Relaxed structures: amorphous As30Te50Se20

A learned potential made each cell by melting and quenching, and DFT then relaxed it at 0 K.

A cell of the glass, with its volume free (30 As, 20 Se and 50 Te atoms), relaxed in r2SCAN+rVV10:
100
Lattice="14.8332 0 0 0 14.8332 0 0 0 14.8332" pbc="T T T"
Se 10.562 7.646 0.114
Se 12.872 10.017 0.388
As 8.75 6.14 0.627
Se 9.94 12.135 0.799
Te 10.27 3.958 0.903
Se 3.738 0.412 1.02
Se 11.859 0.56 1.026
Se 4.762 10.311 1.155
As 14.329 0.498 1.305
Te 1.4 5.785 1.407
As 5.158 6.132 1.549
Te 0.485 9.753 1.678
As 6.098 12.212 1.999
As 6.992 1.864 2.139
Se 14.787 2.749 2.088
Se 12.455 5.736 2.07
As 11.195 10.525 2.108
Te 4.072 3.798 2.333
As 4 13.469 2.651
Se 8.802 6.876 2.942
As 12.814 12.201 2.859
Te 8.305 14.535 2.965
Te 3.239 9.84 3.181
As 8.54 3.106 3.629
Se 14.553 14.618 3.644
As 7.191 5.255 3.657
As 14.2 6.908 3.669
Te 3.928 7.143 3.744
As 12.049 2.17 3.953
As 14.312 10.56 3.958
Se 4.632 0.172 4.411
As 14.499 2.1 4.418
Se 12.712 8.768 4.391
As 11.658 4.574 4.583
Te 9.314 11.583 4.735
Te 3.427 4.163 5.038
Te 11.544 13.144 4.957
As 6.964 14.718 5.188
Se 13.809 5.277 5.411
Te 1.494 7.884 5.475
Se 7.382 2.222 5.648
Se 11.074 1.251 5.927
Te 7.329 5.942 6.185
Te 1.912 14.101 6.27
Te 5.183 11.642 6.712
As 5.488 4.14 6.911
Te 9.961 9.734 6.855
Te 4.876 8.856 6.997
Te 1.083 10.164 7.03
Te 10.747 3.737 7.073
Te 12.783 10.261 7.12
Te 14.283 14.475 7.401
Te 10.729 6.665 7.773
Te 3.612 0.774 7.919
Te 9.1 13.277 7.908
Te 1.665 4.609 8.11
Te 13.103 3.044 8.379
Te 4.136 5.77 8.603
Te 13.248 7.102 8.813
As 3.813 11.822 8.98
Te 13.69 12.263 9.054
As 1.839 2.169 9.244
As 7.42 10.143 9.318
Te 9.458 0.681 9.415
Te 1.623 8.754 9.42
As 4.22 9.393 9.495
As 9.639 11.275 9.621
Te 7.328 3.882 9.691
Te 7.982 7.606 10.011
Te 6.801 1.243 10.16
As 13.531 4.885 10.253
Se 5.28 12.818 10.616
Se 3.616 2.187 10.862
Te 12.118 0.176 11.059
Te 11.097 8.411 11.078
Te 11.205 4.867 11.503
As 5.878 6.946 11.497
Te 13.122 10.279 11.566
As 6.766 11.083 11.591
Se 8.81 12.336 11.736
Te 0.791 6.92 12.018
Te 2.17 10.793 11.994
As 3.322 4.18 12.248
As 7.173 4.916 12.168
Te 14.701 14.746 12.295
Te 11.454 2.36 12.718
As 0.307 9.224 13.051
Se 5.464 3.652 13.296
Te 9.658 9.385 13.272
Te 14.599 2.749 13.404
As 4.166 14.196 13.743
Te 6.144 8.225 13.756
Se 2.261 3.061 14.115
Te 13.765 12.64 14.109
Te 2.264 12.45 14.306
As 11.252 13.656 14.267
Te 6.498 13.148 14.433
Te 3.57 7.131 14.493
Te 8.289 2.208 14.729
Te 13.977 5.89 14.663

A cell of the glass, with its volume free (30 As, 20 Se and 50 Te atoms), relaxed in r2SCAN+rVV10:
100
Lattice="14.9187 0 0 0 14.9187 0 0 0 14.9187" pbc="T T T"
Te 12.08 7.409 0.028
Te 3.306 1.01 0.12
Te 4.888 4.098 0.105
Se 7.192 11.884 0.062
As 9.946 1.543 0.41
Te 0.066 10.669 0.743
Te 11.847 12.241 0.804
As 9.648 6.986 0.892
As 2.719 10.951 1.119
Te 5.749 0.609 1.22
As 8.111 10.296 1.637
Te 0.362 7.25 1.692
Te 13.875 0.586 2
Te 1.214 4.604 2.178
As 12.851 6.451 2.336
As 6.031 9.191 2.548
Te 12.823 3.065 2.658
As 10.553 1.647 2.81
Te 2.441 12.998 2.799
Te 8.473 3.277 2.855
Te 5.069 4.049 2.885
Te 5.125 13.297 2.945
As 10.991 11.52 3.211
Te 3.22 6.026 3.543
Te 9.139 13.374 3.479
Te 2.595 1.789 3.843
Te 7.624 7.457 3.789
Te 11.513 8.02 3.913
Se 14.571 11.27 3.953
As 12.788 12.671 4.492
Te 5.858 10.572 4.793
Te 7.379 1.923 5.003
Te 0.558 0.297 5.051
Te 10.548 5.662 5.081
As 0.39 3.897 5.315
Se 1.753 8.924 5.453
As 13.636 2.026 5.791
Se 14.377 6.003 5.938
Se 4.833 6.869 5.938
As 8.523 12.565 5.934
As 3.898 2.613 6.061
As 6.738 8.391 6.07
Se 9.796 10.537 6.172
As 11.946 11.65 6.705
Te 10.318 14.383 6.746
Te 9.398 2.912 6.821
Se 13.123 9.452 6.772
Se 2.193 4.11 6.928
Te 5.592 14.285 6.915
As 0.476 10.294 6.998
As 12.229 6.085 7.082
As 2.885 7.724 7.238
As 7.697 4.878 7.355
Se 3.54 0.804 7.608
Te 14.642 13.363 7.892
Se 4.101 9.6 8.192
Te 13.411 1.103 8.328
Se 5.929 3.593 8.389
Te 11.909 3.943 8.547
Se 9.654 7.579 8.641
Te 0.564 8.765 9.199
Te 5.55 12.63 9.167
Te 9.642 14.895 9.411
As 8.954 5.446 9.49
Te 0.75 4.497 9.74
Te 12.036 10.572 9.693
Te 0.789 1.791 9.889
Te 1.419 13.23 10.059
As 11.582 7.984 10.15
As 2.911 9.468 10.288
Se 7.008 6.347 10.617
As 5.654 4.4 10.67
Se 3.731 7.227 10.665
As 7.68 12.641 10.795
Te 11.805 13.794 10.777
As 5.91 0.888 11.105
Te 6.317 10.37 11.467
As 13.987 5.037 11.734
Se 7.137 2.844 11.839
Te 10.978 2.482 11.947
Te 10.71 11.326 11.988
Te 3.492 1.03 12.174
Te 10.744 5.265 12.223
Se 0.231 7.127 12.162
Se 10.468 8.418 12.172
Te 14.742 13.01 12.303
As 2.486 6.216 12.464
Se 7.073 14.251 12.526
Te 14.807 10.281 12.913
Se 0.353 1.691 13.492
Te 3.509 12.064 13.815
Te 0.164 4.155 14.036
As 5.537 10.429 13.964
Te 8.789 5.04 14.23
As 13.242 0.615 14.341
As 11.931 2.65 14.384
Te 5.691 6.677 14.514
Te 3.076 7.729 14.532
Se 8.543 8.827 14.694
Te 9.851 13.866 14.789

A cell of the glass, with its volume free (30 As, 20 Se and 50 Te atoms), relaxed in r2SCAN+rVV10:
100
Lattice="14.8547 0 0 0 14.8547 0 0 0 14.8547" pbc="T T T"
As 5.712 2.831 0.136
As 2.484 4.299 0.207
Te 12.325 12.583 0.151
Te 10.819 0.777 0.391
Te 13.829 5.638 0.358
Te 11.209 4.699 0.527
As 14.742 13.879 0.544
Te 3.376 1.754 0.693
As 3.377 12.825 0.728
Te 6.567 14.674 0.953
Te 7.24 9.881 1.27
Se 14.085 2.235 1.706
As 11.702 2.508 2.18
Te 9.83 9.414 2.207
Te 1.052 8.577 2.264
Se 3.931 11.095 2.286
Te 9.065 14.234 2.268
As 13.559 7.238 2.526
Te 8.875 5.22 2.612
Te 5.087 7.592 3.047
As 0.507 3.751 3.118
Te 6.084 3.78 3.267
Te 12.775 11.137 3.387
Te 1.391 13.688 3.524
Te 2.729 6.274 3.702
Te 12.761 0.106 3.786
As 13.537 5.193 3.952
Te 4.957 14.555 4.232
As 3.445 12.314 4.335
Te 7.181 12.942 4.426
Te 7.792 2.148 4.858
Te 11.096 12.99 4.87
Te 3.889 3.95 5.004
Te 9.745 4.187 4.971
As 14.676 12.076 4.983
Te 1.386 9.973 5.173
As 4.998 9.009 5.29
Te 0.897 2.439 5.408
Te 13.579 8.418 5.351
Te 10.831 7.441 5.462
Te 7.566 9.283 5.712
As 14.595 5.991 6.034
Te 13.186 1.635 6.096
Se 9.896 0.486 6.157
As 7.928 14.128 6.833
Te 6.839 6.002 6.944
As 4.487 7.151 6.921
Se 5.42 12.233 7.225
As 5.782 3.627 7.534
Te 12.542 5.372 7.55
Se 9.152 12.184 7.536
Se 1.445 13.278 7.506
Se 10.611 8.726 7.735
As 7.197 10.725 7.928
Se 13.309 11.313 7.986
Se 4.177 0.755 8.34
As 12.905 8.929 8.437
As 0.827 11.13 8.508
Se 4.826 8.724 8.781
As 10.785 1.748 8.917
Te 7.948 3.576 9.094
Se 4.103 4.412 9.139
As 4.19 11.882 9.319
As 2.77 2.42 9.386
Te 13.905 3.725 9.425
As 2.768 13.955 9.431
Se 12.186 14.725 9.517
Te 8.426 0.904 9.757
As 9.498 6.301 10.414
As 6.032 7.246 10.373
Te 1.969 7.896 10.483
Se 8.202 8.378 10.464
Se 6.096 12.511 10.678
Te 11.836 9.604 10.773
Se 0.695 11.77 10.832
Te 11.617 3.391 10.948
Te 9.717 12.601 11.083
Te 11.69 7.025 11.712
As 11.253 14.61 11.727
Te 2.634 10.243 11.766
Te 3.041 1.699 12.008
As 7.907 5.474 12.181
Te 5.95 2.407 12.347
Te 1.586 4.044 12.5
Te 0.156 7.18 12.536
As 13.172 13.286 12.507
As 5.146 13.63 12.566
Te 5.091 8.232 12.652
Te 8.738 3.222 13.131
As 7.425 14.43 13.34
Se 14.347 0.339 13.359
As 7.564 8.955 13.539
Te 8.797 12.172 13.648
Se 4.773 11.693 13.958
Se 8.321 6.755 14.21
Te 13.413 10.011 14.547
Se 1.265 12.107 14.538
Te 10.941 8.689 14.563
Te 1.992 7.395 14.654
Se 4.707 5.135 14.807

A cell of the glass, with its volume free (30 As, 20 Se and 50 Te atoms), relaxed in r2SCAN+rVV10:
100
Lattice="14.9514 0 0 0 14.9514 0 0 0 14.9514" pbc="T T T"
As 14.008 1.594 0.428
Te 8.806 9.399 0.796
As 11.082 14.668 0.83
Te 9.045 1.346 1.043
Te 7.433 6.988 0.985
Se 5.583 4.184 1.57
Te 4.498 0.285 1.718
Se 12.576 4.151 1.768
Te 1.527 13.533 1.849
As 1.021 9 1.927
Te 6.344 13.192 1.937
Te 3.649 8.997 2.107
Te 13.717 13.095 2.146
Te 2.175 2.812 2.222
As 3.441 5.16 2.242
Te 12.922 10.437 2.2
Te 0.427 6.536 2.747
As 10.542 5.039 2.88
As 7.95 0.015 3.029
Te 11.411 7.531 3.395
Te 9.649 13.029 3.434
As 14.755 9.67 3.994
Te 14.942 3.261 4.32
As 0.902 11.849 4.47
Te 11.858 14.784 4.496
Te 7.245 9.671 4.58
Se 8.238 5.827 4.687
Te 4.562 12.305 4.901
Te 11.155 3.583 4.992
Te 6.762 3.706 5.018
Te 3.49 14.855 5.095
Te 1.583 6.909 5.262
Te 14.608 0.657 5.411
Se 4.566 4.897 5.382
As 2.731 10.568 5.638
As 12.258 12.022 5.648
As 10.613 8.438 5.829
Te 5.381 8.606 6.239
Te 8.719 11.401 6.338
Se 8.512 0.281 6.401
Se 14.516 12.579 6.368
Se 5.309 1.058 6.484
As 9.426 4.898 6.582
Se 12.584 9.581 6.609
Te 14.165 6.826 6.7
As 10.814 0.437 6.883
Te 14.081 4.019 6.999
Se 10.988 6.603 7.386
As 4.92 5.051 7.777
Te 11.291 12.953 7.901
Te 6.834 6.868 7.96
Te 1.966 10.307 8.133
Te 1.515 3.592 8.34
Te 2.978 6.826 8.303
As 0.862 1.014 8.543
Te 8.882 9.58 8.473
As 4.155 0.724 8.581
Te 8.028 14.397 9.019
Te 4.754 13.193 9.181
Te 13.325 1.283 9.422
As 7.695 2.041 9.352
Te 1.989 12.762 9.424
Te 4.412 8.594 10.02
Se 5.4 1.949 10.235
As 8.108 11.347 10.305
Te 12.212 7.317 10.847
Se 1.761 0.735 10.869
Te 6.799 5.007 10.911
Se 10.357 4.388 11.03
Se 10.311 11.363 11.219
Te 14.355 5.727 11.339
Te 13.811 12.955 11.264
As 1.471 7.46 11.418
Te 9.18 2.124 11.536
Te 2.963 5.261 11.566
As 14.429 0.509 11.722
As 8.941 6.154 11.912
As 5.084 6.804 11.869
Te 6.941 9.469 11.853
Te 7.664 14.046 12.019
Se 13.793 9.764 12.147
As 10.235 13.548 12.302
Te 2.161 10.937 12.902
As 12.012 8.525 13.241
As 14.603 11.695 13.44
Se 6.361 2.072 13.61
As 1.465 8.574 13.742
As 4.565 0.544 14.002
Se 12.109 1.041 14.003
Se 14.504 3.518 13.976
As 5.089 4.092 14.143
Te 2.888 2.574 14.162
Te 6.867 10.734 14.304
As 12.4 4.789 14.4
Te 9.013 5.289 14.44
Te 0.942 14.836 14.356
As 3.736 7.964 14.603
Se 10.364 12.7 14.557
Se 13.197 7.081 14.782
Se 2.667 5.762 14.941

A cell of the glass, with its volume free (30 As, 20 Se and 50 Te atoms), relaxed in r2SCAN+rVV10:
100
Lattice="14.7426 0 0 0 14.7426 0 0 0 14.7426" pbc="T T T"
Te 7.701 2.26 0.135
Te 4.892 8.554 0.055
Se 11.046 8.142 0.34
As 12.784 11.424 0.465
Te 7.439 9.813 0.596
Se 11.805 13.599 0.631
As 14.713 3.617 0.687
As 13.461 5.828 0.671
As 0.605 13.693 1.098
Te 2.286 0.897 1.34
Te 4.695 4.405 1.49
Se 11.404 4.703 1.476
Se 8.268 5.72 1.648
As 10.861 10.253 1.557
Te 8.326 0.035 1.708
As 2.446 5.831 2.105
As 10.399 6.779 2.259
Te 5.272 12.056 2.263
As 6.496 7.073 2.519
As 14.117 8.978 2.737
Se 14.089 6.565 2.914
Se 3.271 7.937 2.944
As 8.011 8.985 3.029
As 13.031 2.023 3.193
Te 6.308 0.378 3.588
Se 11.94 9.597 3.605
Te 2.972 12.21 3.823
As 7.193 2.839 3.895
Te 10.684 13.419 3.915
As 1.76 0.696 3.977
As 4.955 3.894 4.06
Te 14.017 14.541 4.161
Te 10.678 1.708 4.423
Se 6.778 10.479 4.545
Se 1.577 3.037 4.604
As 14.027 3.746 4.735
As 0.508 8.889 4.965
Te 10.856 4.7 5.136
Te 6.098 6.148 5.055
As 3.514 7.018 5.161
Te 14.685 11.364 5.572
Te 9.203 7.987 5.92
Te 3.554 14.08 5.883
Te 13.332 7.47 6.213
As 4 9.243 6.201
Te 8.001 3.167 6.373
Te 9.393 13.69 6.396
As 7.618 9.943 6.785
Se 13.42 2.952 6.934
As 10.974 1.03 7.1
As 0.107 1.057 7.232
Te 5.741 12.909 7.355
Te 11.52 10.89 7.491
As 1.887 11.401 7.494
As 12.902 14.201 7.518
Te 4.254 3.998 7.73
Se 2.067 5.387 7.68
Se 5.753 8.637 7.758
Se 2.156 9 7.759
Te 11.062 5.135 7.873
Se 6.603 1.934 8.095
Te 8.719 6.58 8.269
Te 13.211 8.875 8.543
Te 3.435 1.45 8.752
Se 0.287 12.09 9.149
Se 0.972 1.721 9.395
As 8.679 12.71 9.357
Te 4.608 11.561 9.456
As 9.806 0.168 9.78
Se 14.273 5.786 9.818
As 10.501 11.115 9.843
As 1.86 5.224 10.091
Te 12.287 14.164 10.095
Te 6.248 4.099 10.287
Te 8.493 9.332 10.323
Te 8.992 3.54 11.018
Se 2.409 7.421 10.957
As 4.844 7.461 10.967
Te 3.677 13.726 11.018
Se 11.361 6.692 11.236
Te 6.309 0.114 11.54
Te 1.15 11.578 11.557
Te 7.555 11.764 11.641
Te 12.843 3.061 11.819
As 13.433 5.62 12.067
Te 14.361 9.353 12.239
Te 9.343 0.785 12.4
Se 4.796 9.435 12.426
Te 5.395 5.526 12.597
Te 9.604 5.625 12.714
Te 12.039 10.82 12.748
Te 1.838 1.279 12.804
Te 1.711 4.222 13.514
Te 9.566 12.784 13.5
Te 14.17 0.021 13.613
Te 5.309 1.693 13.666
As 12.85 2.32 14.322
Te 4.436 12.812 14.434
Te 1.833 6.968 14.57
Te 1.996 11.654 14.707

A cell of the glass, with its volume free (30 As, 20 Se and 50 Te atoms), relaxed in r2SCAN+rVV10:
100
Lattice="14.7336 0 0 0 14.7336 0 0 0 14.7336" pbc="T T T"
Te 9.087 2.417 0.094
Te 6.805 9.96 0.126
Te 11.691 5.154 0.252
Se 2.331 13.44 0.258
As 8.193 5.001 0.527
Se 5.809 4.495 0.759
As 3.053 0.905 1.083
As 2.697 6.305 1.069
As 9.824 8.288 1.141
Te 10.444 12.294 1.13
Te 0.606 7.963 1.152
As 3.645 8.548 1.449
Se 5.557 12.372 1.888
Te 7.88 0.809 2.024
As 14.401 0.984 2.005
Te 6.313 7.98 2.21
Te 11.5 6.813 2.571
Te 14.345 11.824 2.606
Te 0.042 3.517 2.699
Te 9.187 10.15 2.867
As 6.087 3.673 3.011
As 3.576 3.319 3.066
Te 12.162 0.509 3.253
As 12.94 9.704 3.339
Te 4.615 14.27 3.449
Te 9.768 3.93 3.468
Te 2.796 5.803 3.696
As 2.367 12.847 3.93
Te 0.168 7.967 3.967
As 5.764 9.966 4.153
As 9.072 1.446 4.325
Se 3.522 9.499 4.429
As 13.416 13.298 4.544
Te 5.971 5.853 4.552
Te 0.866 0.108 4.781
Se 13.958 3.173 5.199
Se 6.861 1.727 5.313
Te 10.492 8.326 5.278
Te 3.421 2.142 5.388
Te 8.694 5.527 5.412
Te 8.666 12.789 5.394
Se 12.235 10.295 5.564
Se 6.789 8.723 6.041
Te 5.904 12.519 6.066
Te 2.796 11.659 6.33
As 0.169 5.052 6.362
As 11.529 0.03 6.895
Te 2.785 4.607 6.873
Te 11.608 6.442 7.098
Te 0.325 8.93 7.288
Te 10.794 2.518 7.463
As 6.731 10.511 7.623
As 7.321 1.711 7.696
As 9.474 13.562 7.777
Se 6.441 3.95 7.981
Te 2.517 7.44 7.961
Te 1.956 13.641 8.181
Se 14.041 4.344 8.536
As 14.227 12.697 8.492
Se 5.354 0.508 8.559
Te 10.575 11.343 8.621
Te 9.346 7.279 8.666
Se 12.972 14.732 8.787
Te 4.479 9.955 8.93
Te 13.292 8.483 9.402
As 1.14 1.967 9.748
As 4.447 2.414 9.745
As 1.448 4.483 9.735
As 7.327 12.587 9.871
Te 9.626 2.162 9.984
As 7.271 4.563 10.167
Te 5.368 6.502 10.225
Te 7.67 8.924 10.84
Se 1.474 10.874 10.832
Te 10.937 6.446 10.909
As 9.175 11.211 10.905
As 0.132 12.877 10.884
Te 5.08 11.792 10.969
Se 2.954 1.107 11.143
Se 14.043 2.058 11.38
Se 6.05 2.901 11.535
Se 7.359 14.418 11.454
As 14.417 9.474 11.636
Te 10.781 3.676 12.013
Te 0.194 4.994 12.085
Te 3.886 5.046 12.087
Te 12.844 11.613 12.145
Te 1.973 7.138 12.447
As 9.142 7.671 12.658
Se 7.532 5.945 13.069
As 0.413 1.055 13.265
Te 12.714 7.19 13.408
Te 8.353 13.133 13.507
Te 10.96 14.118 13.557
Te 4.286 9.428 13.714
As 4.667 13.08 14.435
Se 5.066 0.746 14.492
Te 1.734 3.043 14.468
Se 13.143 1.325 14.572
Te 11.642 9.858 14.664
